Relaxed structures from a DFT study of the gas-phase abstraction Ir(acac)(CO)2 + Cl → Ir(CH3C(O)CHC(CH2)O)(CO)2 + HCl; acac: acetylacetonate

They can include metastable forms and fragments. Learned potentials proposed many of the starting structures.

The reactants' complex (7 C, 1 Cl, 7 H, 1 Ir and 4 O atoms, doublet), relaxed in ωB97X-D3(BJ):
20
pbc="F F F"
Ir 0.204 1.836 -0.597
C -0.662 -2.187 -1.887
H -0.667 -3.164 -1.387
H 0.005 -2.218 -2.761
H -1.675 -1.958 -2.252
C -0.229 -1.075 -0.969
O -0.095 0.057 -1.547
C -0.001 -1.336 0.389
H -0.168 -2.355 0.736
C 0.48 -0.409 1.323
C 0.766 -0.843 2.735
H 1.786 -0.536 3.012
H 0.069 -0.317 3.406
H 0.654 -1.926 2.871
O 0.723 0.826 1.097
C -0.15 2.726 -2.21
O -0.393 3.239 -3.196
C 0.618 3.448 0.272
O 0.853 4.41 0.831
Cl -2.118 1.781 0.136
